Relaxed surfaces of Mg2SnGeP4 (I-4)

Miller indices refer to the conventional cell with roughly a = 5.9 Å, c = 11.1 Å. A slab's termination, or an adsorbate's site, needn't be the most stable one. Unless it was free, the lattice is the bulk crystal's, which may come from another functional.

A (100) slab (3 Ge, 6 Mg, 12 P and 3 Sn atoms), relaxed in RPBE:
24
Lattice="5.9109 0 0 0 11.3016 0 0 0 23.0113" pbc="T T F"
P 3.931 3.39 7.049
P 2.211 2.02 7.116
Sn 3.375 11.209 8.392
Ge 0.006 2.745 8.556
Mg 3.22 5.159 8.728
Mg 5.463 9.157 8.98
P 4.603 1.441 10.029
P 1.275 4.253 9.967
P 4.298 7.153 10.02
P 1.685 9.915 10.062
Mg 2.955 2.797 11.506
Sn 0 5.794 11.506
Ge 2.955 8.486 11.506
Mg 0 11.268 11.506
P 4.226 9.915 12.95
P 1.308 1.441 12.982
P 4.636 4.253 13.045
P 1.613 7.153 12.992
Mg 0.448 9.157 14.032
Mg 2.691 5.159 14.283
Ge 5.905 2.745 14.455
Sn 2.536 11.209 14.62
P 3.7 2.02 15.896
P 1.98 3.39 15.962

A (100) slab with H added as an adsorbate (3 Ge, 1 H, 6 Mg, 12 P and 3 Sn atoms, net moment 0.3 μB), relaxed in RPBE with the first 14 atoms held:
25
Lattice="5.9109 0 0 0 11.3016 0 0 0 23.0113" pbc="T T F"
P 3.931 3.39 5.799
P 2.211 2.02 5.866
Sn 3.375 11.209 7.142
Ge 0.006 2.745 7.306
Mg 3.22 5.159 7.478
Mg 5.463 9.157 7.73
P 1.275 4.253 8.717
P 4.603 1.441 8.779
P 4.298 7.153 8.77
P 1.685 9.915 8.812
Mg 2.955 2.797 10.256
Sn 0 5.794 10.256
Ge 2.955 8.486 10.256
Mg 0 11.268 10.256
P 1.346 1.432 11.747
P 1.618 7.142 11.728
P 4.194 9.921 11.711
P 4.663 4.248 11.815
Mg 0.34 9.034 12.793
Mg 2.681 5.149 12.99
Ge 0.093 2.787 13.244
Sn 2.421 11.091 13.389
P 3.513 2.076 14.369
P 1.885 3.54 14.782
H 3.864 1.772 15.727

A (100) slab with H added as an adsorbate (3 Ge, 1 H, 6 Mg, 12 P and 3 Sn atoms, net moment 1 μB), relaxed in RPBE with the first 14 atoms held:
25
Lattice="5.9109 0 0 0 11.3016 0 0 0 23.0113" pbc="T T F"
P 3.931 3.39 5.799
P 2.211 2.02 5.866
Sn 3.375 11.209 7.142
Ge 0.006 2.745 7.306
Mg 3.22 5.159 7.478
Mg 5.463 9.157 7.73
P 1.275 4.253 8.717
P 4.603 1.441 8.779
P 4.298 7.153 8.77
P 1.685 9.915 8.812
Mg 2.955 2.797 10.256
Sn 0 5.794 10.256
Ge 2.955 8.486 10.256
Mg 0 11.268 10.256
P 4.479 4.289 11.701
P 4.243 9.904 11.686
P 1.377 1.5 11.808
P 1.644 7.089 11.772
Mg 0.469 9.11 12.739
Ge 0.096 3.057 13.072
Mg 2.439 4.839 13.102
Sn 2.669 11.249 13.414
P 4.517 1.838 14.575
P 3.357 3.549 15.183
H 2.33 2.87 15.913

A (100) slab with H added as an adsorbate (3 Ge, 1 H, 6 Mg, 12 P and 3 Sn atoms, net moment 1 μB), relaxed in RPBE with the first 14 atoms held:
25
Lattice="5.9109 0 0 0 11.3016 0 0 0 23.0113" pbc="T T F"
P 3.931 3.39 5.799
P 2.211 2.02 5.866
Sn 3.375 11.209 7.142
Ge 0.006 2.745 7.306
Mg 3.22 5.159 7.478
Mg 5.463 9.157 7.73
P 1.275 4.253 8.717
P 4.603 1.441 8.779
P 4.298 7.153 8.77
P 1.685 9.915 8.812
Mg 2.955 2.797 10.256
Sn 0 5.794 10.256
Ge 2.955 8.486 10.256
Mg 0 11.268 10.256
P 1.614 7.149 11.748
P 4.228 9.912 11.658
P 1.337 1.403 11.785
P 4.614 4.278 11.778
Mg 5.425 8.101 12.871
Ge 0.203 2.951 13.126
Mg 3.218 5.717 13.308
Sn 2.578 11.165 13.477
H 4.418 7.039 14
P 3.823 2.212 14.258
P 2.254 3.631 14.588

A (100) slab with H added as an adsorbate (3 Ge, 1 H, 6 Mg, 12 P and 3 Sn atoms, net moment 0.2 μB), relaxed in RPBE with the first 14 atoms held:
25
Lattice="5.9109 0 0 0 11.3016 0 0 0 23.0113" pbc="T T F"
P 3.931 3.39 5.799
P 2.211 2.02 5.866
Sn 3.375 11.209 7.142
Ge 0.006 2.745 7.306
Mg 3.22 5.159 7.478
Mg 5.463 9.157 7.73
P 1.275 4.253 8.717
P 4.603 1.441 8.779
P 4.298 7.153 8.77
P 1.685 9.915 8.812
Mg 2.955 2.797 10.256
Sn 0 5.794 10.256
Ge 2.955 8.486 10.256
Mg 0 11.268 10.256
P 1.588 7.2 11.73
P 4.241 9.872 11.738
P 1.284 1.465 11.826
P 4.625 4.248 11.781
Mg 0.534 9.264 12.786
Mg 2.73 5.272 12.989
Sn 2.94 0.283 13.338
Ge 5.862 2.835 13.315
H 1.652 10.244 14.01
P 1.852 3.712 14.766
P 3.539 2.421 14.958

A (100) slab with H added as an adsorbate (3 Ge, 1 H, 6 Mg, 12 P and 3 Sn atoms), relaxed in RPBE with the first 14 atoms held:
25
Lattice="5.9109 0 0 0 11.3016 0 0 0 23.0113" pbc="T T F"
P 3.931 3.39 5.799
P 2.211 2.02 5.866
Sn 3.375 11.209 7.142
Ge 0.006 2.745 7.306
Mg 3.22 5.159 7.478
Mg 5.463 9.157 7.73
P 1.275 4.253 8.717
P 4.603 1.441 8.779
P 4.298 7.153 8.77
P 1.685 9.915 8.812
Mg 2.955 2.797 10.256
Sn 0 5.794 10.256
Ge 2.955 8.486 10.256
Mg 0 11.268 10.256
P 1.568 7.19 11.735
P 4.185 9.963 11.74
P 4.57 4.227 11.795
H 1.9 2.533 12.028
P 1.082 1.319 12.125
Mg 0.393 9.174 12.828
Mg 2.649 5.236 12.996
Ge 5.613 2.846 13.522
Sn 2.578 11.147 13.668
P 1.798 3.659 14.78
P 3.398 2.225 14.946
